Relaxed structures: ScTi2Ir9

The amount of Ag in ScTi2Ir9 was varied, by putting it in place of one Ir atom (site 1 of 4) in cells of 24 and 12 atoms. In each cell the atoms and the lattice relaxed.

ScTi2Ir9 (P4/mmm), relaxed in HSE06:
{"group": "P4/mmm", "cell": {"a": 3.857, "c": 11.583}, "sites": [["Ir", "1c", 0.5, 0.5, 0], ["Ir", "2e", 0, 0.5, 0.5], ["Ir", "2h", 0.5, 0.5, 0.3356], ["Ir", "4i", 0, 0.5, 0.1732], ["Sc", "1a", 0, 0, 0], ["Ti", "2g", 0, 0, 0.3336]]}

Ag substituting for Ir (site 1 of 4) in ScTi2Ir9 (P4/mmm), 5.56% Ag, relaxed in r2SCAN:
{"group": "I4/mmm", "cell": {"a": 5.491, "c": 23.309}, "sites": [["Ag", "2a", 0, 0, 0], ["Ir", "2b", 0, 0, 0.5], ["Ir", "4e", 0, 0, 0.1678], ["Ir", "4e", 0, 0, 0.3323], ["Ir", "8f", 0.25, 0.25, 0.25], ["Ir", "16m", 0.249, 0.249, 0.4122], ["Sc", "4c", 0, 0.5, 0], ["Ti", "8g", 0, 0.5, 0.1677]]}

Ag substituting for Ir (site 1 of 4) in ScTi2Ir9 (P4/mmm), 5.56% Ag, relaxed in PBEsol:
{"group": "I4/mmm", "cell": {"a": 5.46, "c": 23.207}, "sites": [["Ag", "2a", 0, 0, 0], ["Ir", "2b", 0, 0, 0.5], ["Ir", "4e", 0, 0, 0.1678], ["Ir", "4e", 0, 0, 0.3323], ["Ir", "8f", 0.25, 0.25, 0.25], ["Ir", "16m", 0.249, 0.249, 0.4124], ["Sc", "4c", 0, 0.5, 0], ["Ti", "8g", 0, 0.5, 0.1675]]}

Ag substituting for Ir (site 1 of 4) in ScTi2Ir9 (P4/mmm), 5.56% Ag, relaxed in HSE06:
{"group": "I4/mmm", "cell": {"a": 5.473, "c": 23.192}, "sites": [["Ag", "2a", 0, 0, 0], ["Ir", "2b", 0, 0, 0.5], ["Ir", "4e", 0, 0, 0.1679], ["Ir", "4e", 0, 0, 0.3327], ["Ir", "8f", 0.25, 0.25, 0.25], ["Ir", "16m", 0.2488, 0.2488, 0.4121], ["Sc", "4c", 0, 0.5, 0], ["Ti", "8g", 0, 0.5, 0.168]]}

Ag substituting for Ir (site 1 of 4) in ScTi2Ir9 (P4/mmm), 11.1% Ag, relaxed in r2SCAN:
{"group": "P4/mmm", "cell": {"a": 3.901, "c": 11.636}, "sites": [["Ag", "1c", 0.5, 0.5, 0], ["Ir", "2e", 0, 0.5, 0.5], ["Ir", "2h", 0.5, 0.5, 0.3351], ["Ir", "4i", 0, 0.5, 0.1774], ["Sc", "1a", 0, 0, 0], ["Ti", "2g", 0, 0, 0.3366]]}

Ag substituting for Ir (site 1 of 4) in ScTi2Ir9 (P4/mmm), 11.1% Ag, relaxed in PBEsol:
{"group": "P4/mmm", "cell": {"a": 3.879, "c": 11.58}, "sites": [["Ag", "1c", 0.5, 0.5, 0], ["Ir", "2e", 0, 0.5, 0.5], ["Ir", "2h", 0.5, 0.5, 0.3353], ["Ir", "4i", 0, 0.5, 0.1769], ["Sc", "1a", 0, 0, 0], ["Ti", "2g", 0, 0, 0.3359]]}

Ag substituting for Ir (site 1 of 4) in ScTi2Ir9 (P4/mmm), 11.1% Ag, relaxed in HSE06:
{"group": "P4/mmm", "cell": {"a": 3.886, "c": 11.598}, "sites": [["Ag", "1c", 0.5, 0.5, 0], ["Ir", "2e", 0, 0.5, 0.5], ["Ir", "2h", 0.5, 0.5, 0.335], ["Ir", "4i", 0, 0.5, 0.1776], ["Sc", "1a", 0, 0, 0], ["Ti", "2g", 0, 0, 0.337]]}
